Relaxed crystal structures

Ti3Cu (Pm-3n), relaxed in r2SCAN:
{"group": "Pm-3n", "cell": {"a": 4.978}, "sites": [["Ti", "6c", 0.25, 0, 0.5], ["Cu", "2a", 0, 0, 0]]}

Ti3Cu (Pm-3n), relaxed in PBEsol:
{"group": "Pm-3n", "cell": {"a": 4.926}, "sites": [["Ti", "6c", 0.25, 0, 0.5], ["Cu", "2a", 0, 0, 0]]}

ZrTi3 (P6/mmm), relaxed in r2SCAN:
{"group": "P6/mmm", "cell": {"a": 9.487, "c": 2.928}, "sites": [["Zr", "3f", 0.5, 0, 0], ["Ti", "1a", 0, 0, 0], ["Ti", "2d", "1/3", "2/3", 0.5], ["Ti", "6m", 0.1624, 0.3248, 0.5]]}

ZrTi3 (Pmmn), relaxed in r2SCAN:
{"group": "Pmmn", "origin": 2, "cell": {"a": 6.035, "b": 4.757, "c": 5.255}, "sites": [["Zr", "2a", 0.25, 0.25, 0.3447], ["Ti", "2b", 0.25, 0.75, 0.6895], ["Ti", "4f", 0.004, 0.25, 0.841]]}
